Relaxed surfaces of Sr2InScF2O4 (P21/c)

Miller indices refer to the conventional cell with roughly a = 5.7 Å, b = 5.8 Å, c = 10.1 Å, beta = 124.2°. A slab's termination, or an adsorbate's site, needn't be the most stable one. Unless it was free, the lattice is the bulk crystal's, which may come from another functional.

A (11-3) slab (16 F, 8 In, 32 O, 8 Sc and 16 Sr atoms), relaxed in r2SCAN:
80
Lattice="8.1742 0 0 0.1209 11.6721 0 0 0 26.5792" pbc="T T F"
F 3.997 1.992 7.911
F 4.058 7.862 7.923
O 8.227 9.666 8.035
O 8.193 3.824 8.055
O 6.152 6.064 8.667
O 6.099 0.237 8.767
In 8.213 5.685 8.848
Sr 6.33 2.745 8.943
Sr 6.366 8.579 8.905
In 8.291 11.515 8.853
Sc 4.115 0.248 8.962
Sr 1.98 2.939 9.001
O 2.198 5.664 9.012
Sc 4.19 6.094 8.952
Sr 1.999 8.729 8.983
O 2.276 11.394 9.007
F 4.424 4.136 9.859
F 4.542 9.99 9.932
O 0.118 1.572 10.146
O 0.087 7.416 10.154
O 4.029 1.168 10.67
O 4.179 6.991 10.675
F 7.911 4.619 10.862
F 7.995 10.453 10.882
O 2.049 3.225 11.511
O 2.11 8.963 11.495
Sr 2.177 5.762 11.602
Sr 2.2 11.539 11.584
In 4.109 2.97 11.807
In 4.175 8.788 11.826
Sr 6.001 0.054 11.85
Sc 0.072 2.818 11.863
Sr 6.115 5.919 11.913
Sc 0.119 8.643 11.877
O 6.175 2.582 12.021
O 6.232 8.443 12.125
O 4.142 4.767 12.886
O 4.138 10.602 12.882
F 0.396 1.034 12.963
F 0.397 6.827 12.95
F 3.785 1.698 13.629
F 3.785 7.492 13.616
O 0.039 3.758 13.693
O 0.165 9.596 13.698
O 6.124 0.082 14.454
O 6.181 5.943 14.558
Sr 6.241 2.606 14.666
Sc 4.11 5.707 14.716
Sr 6.355 8.471 14.729
Sc 4.184 11.554 14.702
In 0.073 5.556 14.772
In 0.128 11.409 14.753
Sr 2.004 2.763 14.977
Sr 2.103 8.658 14.995
O 2.133 5.3 15.068
O 2.193 11.234 15.084
F 4.446 3.906 15.717
F 4.482 9.744 15.697
O 8.177 1.535 15.905
O 0.153 7.357 15.909
O 4.095 1.109 16.425
O 4.064 6.953 16.433
F 7.935 10.207 16.647
F 7.932 4.389 16.72
Sc 8.166 2.431 17.627
O 1.984 2.862 17.567
Sr 2.202 5.587 17.578
Sr 6.027 5.78 17.636
Sc 8.241 8.277 17.617
O 2.027 8.803 17.572
Sr 2.304 11.469 17.596
In 4.143 2.84 17.731
In 4.186 8.683 17.727
Sr 6.111 11.618 17.675
O 6.257 8.288 17.812
O 6.204 2.461 17.912
O 4.163 4.701 18.524
O 4.25 10.531 18.544
F 0.124 0.663 18.656
F 0.185 6.533 18.669

A (111) slab (16 F, 8 In, 32 O, 8 Sc and 16 Sr atoms), relaxed in r2SCAN:
80
Lattice="8.1742 0 0 -0.0054 11.7534 0 0 0 26.6932" pbc="T T F"
F 4.111 1.042 7.941
F 4.115 6.942 7.944
O 0.065 5.177 8.23
O 0.019 11.045 8.203
O 6.234 2.997 8.658
O 6.234 8.842 8.743
Sc 0.048 3.418 8.935
Sc 0.059 9.295 8.931
Sr 2.023 0.286 9.022
In 4.225 2.976 8.951
O 2.227 3.404 9.007
In 4.208 8.857 8.96
O 2.239 9.392 8.978
Sr 6.363 0.484 9.05
Sr 2.076 6.115 9.077
Sr 6.392 6.351 9.095
F 4.547 4.958 10.099
O 0.124 1.623 10.182
O 0.228 7.514 10.182
F 4.637 10.789 10.181
O 4.245 1.966 10.771
F 7.967 4.293 10.825
O 4.121 7.845 10.782
F 7.979 10.171 10.828
O 2.191 5.759 11.548
O 2.19 11.73 11.476
Sr 2.286 3.267 11.696
Sr 2.215 9.216 11.66
Sc 4.196 0.222 11.893
In 0.163 0.349 11.903
Sc 4.191 6.081 11.879
In 0.168 6.221 11.902
Sr 6.072 9.014 11.923
Sr 6.161 3.08 11.99
O 6.24 6.476 12.075
O 6.237 0.551 12.209
O 4.234 4.328 12.946
O 4.122 10.226 12.97
F 0.501 2.256 13.086
F 0.617 8.058 13.142
F 3.738 1.439 13.551
F 3.855 7.241 13.607
O 0.121 5.169 13.748
O 0.227 11.024 13.724
O 6.292 8.946 14.484
O 6.289 3.021 14.618
Sr 6.368 6.417 14.703
Sr 6.457 0.483 14.77
In 4.187 3.276 14.792
Sc 0.164 3.416 14.814
In 4.192 9.148 14.79
Sc 0.159 9.275 14.8
Sr 2.14 0.281 15.033
Sr 2.069 6.23 14.997
O 2.164 3.738 15.145
O 2.16 9.521 15.217
O 0.234 1.652 15.912
F 4.563 5.204 15.868
O 0.11 7.531 15.922
F 4.545 11.08 15.866
O 4.127 1.983 16.511
O 4.232 7.874 16.511
F 7.886 10.461 16.512
F 7.982 4.539 16.594
Sr 6.138 3.146 17.599
Sr 2.279 3.382 17.616
Sr 6.167 9.013 17.643
O 2.116 0.105 17.716
In 0.147 0.64 17.734
O 2.128 6.093 17.687
In 0.13 6.521 17.743
Sr 2.332 9.21 17.671
Sc 4.296 0.202 17.763
Sc 4.307 6.079 17.758
O 6.296 0.655 17.95
O 6.295 6.5 18.035
O 4.29 4.32 18.463
O 4.331 10.205 18.49
F 0.24 2.555 18.749
F 0.244 8.455 18.752

A (012) slab (16 F, 8 In, 32 O, 8 Sc and 16 Sr atoms), relaxed in r2SCAN with the first 31 atoms held:
80
Lattice="5.7577 0 0 0.082 14.3193 0 0 0 28.3932" pbc="T T F"
F 2.302 12.837 11.647
Sc 5.717 2.245 11.67
F 3.455 5.973 11.692
In 5.758 9.405 11.67
Sr 5.591 13.089 11.77
O 1.494 3.575 12.094
O 4.414 10.936 12.24
O 1.562 10.241 12.844
O 4.4 3.219 12.943
F 0.536 0.949 13.236
Sr 2.672 8.048 13.302
Sr 3.004 1.145 13.437
In 2.838 4.596 13.369
Sc 2.879 11.756 13.369
F 5.14 8.244 13.503
O 1.276 5.974 13.795
O 4.196 13.271 13.895
O 1.344 12.576 14.499
O 4.181 5.618 14.644
F 2.22 3.22 15.047
Sr 0.166 10.423 14.968
Sc 5.717 6.947 15.069
F 3.455 10.675 15.091
In 5.758 14.107 15.069
Sr 5.509 3.472 15.169
O 1.494 8.277 15.494
O 4.332 1.319 15.639
O 1.48 0.624 16.243
O 4.4 7.921 16.342
F 0.536 5.651 16.635
Sr 2.672 12.75 16.701
O 0.903 3.15 7.782
O 4.88 10.363 7.939
Sr 0.077 1.04 8.32
In 5.756 4.776 8.345
F 3.461 1.412 8.385
Sr 5.664 8.255 8.481
F 2.318 8.478 8.485
Sc 5.78 11.932 8.487
O 1.522 13.265 8.533
O 4.375 6.165 8.689
O 1.52 5.581 9.514
O 4.424 12.832 9.518
Sr 2.595 3.303 9.835
Sc 2.846 7.065 9.896
Sr 3.18 10.586 9.914
In 2.885 14.226 9.867
F 0.763 10.865 10.082
F 5.046 3.618 10.175
O 1.247 1.248 10.41
O 4.286 8.461 10.507
O 1.371 7.89 11.09
O 4.184 0.898 11.196
Sr 0.152 5.726 11.641
Sc 2.841 2.109 16.75
Sr 2.993 5.796 16.746
In 2.807 9.279 16.762
F 5.149 12.951 16.952
O 1.244 10.653 17.232
O 4.147 3.639 17.318
O 1.353 3.021 17.883
O 4.118 10.376 18.013
F 2.046 7.715 18.298
F 3.485 0.886 18.352
Sr 0.195 0.916 18.521
Sc 5.716 11.639 18.539
In 5.697 4.454 18.582
Sr 5.402 8.269 18.623
O 1.494 12.922 18.915
O 4.302 5.993 18.968
O 1.428 5.333 19.824
Sr 2.698 3.218 19.93
O 4.366 12.604 19.883
F 5.075 2.91 20.005
Sc 2.842 6.752 19.966
F 0.497 10.226 19.967
Sr 2.901 10.571 20.083
In 2.897 13.924 20.093
O 3.592 8.402 20.51
O 1.765 1.165 20.585

A (11-2) slab (12 F, 6 In, 24 O, 6 Sc and 12 Sr atoms), relaxed in r2SCAN with the first 22 atoms held:
60
Lattice="8.1742 0 0 -3.9978 9.3061 0 0 0 26.8706" pbc="T T F"
O 4.249 0.457 11.384
F 4.648 3.573 11.802
Sr -1.719 8.311 12.093
Sr 2.105 8.389 12.349
F -0.28 3.816 12.626
O 2.054 2.094 12.722
O 0.232 6.823 12.88
Sc 0.032 1.769 13.051
In 4.119 1.769 13.051
O 4.008 6.022 13.221
O 6.183 1.445 13.379
F -3.654 9.029 13.476
Sr 2.135 4.455 13.752
Sr 5.959 4.533 14.009
F -0.408 9.272 14.299
O 3.988 3.082 14.717
O 2.11 7.787 14.825
Sc 0.092 7.307 14.893
In 4.179 7.307 14.893
O -1.926 6.828 14.961
O 0.194 2.226 15.068
F 0.593 5.342 15.486
O 4.087 7.678 7.987
Sr 2.473 6.143 8.629
Sr -2.081 6.589 8.712
O 6.026 0.51 8.997
F 3.723 2.114 8.985
O 4.414 4.968 9.311
In 4.052 9.243 9.298
Sc 4.114 0.189 9.472
O -0.105 4.349 9.451
F 0.4 7.358 9.476
O -1.921 9.059 9.545
Sr 6.09 2.897 9.806
Sr 1.774 2.751 10.299
F 3.694 7.532 10.749
O -0.145 1.323 10.955
O 2.143 5.132 11.169
Sc 4.205 5.533 11.222
In 0.062 5.558 11.154
O -1.979 6.09 11.17
Sr 6.398 0.85 15.819
Sr 1.978 0.94 16.135
F 3.914 5.552 16.346
O 6.12 3.77 16.514
Sc 4.116 3.473 16.595
O 4.319 8.588 16.57
In 0.063 3.562 16.933
O 0.014 7.801 16.856
O 2.196 3.364 17.011
F 4.325 1.457 17.191
Sr -1.887 6.284 17.495
Sr 1.91 6.274 17.696
F -0.205 1.568 17.919
O -0.008 5.107 18.272
Sc 4.18 8.871 18.483
In 0.107 8.995 18.519
O 2.101 8.746 18.738
O -1.913 9.071 18.677
F 4.222 6.863 18.847
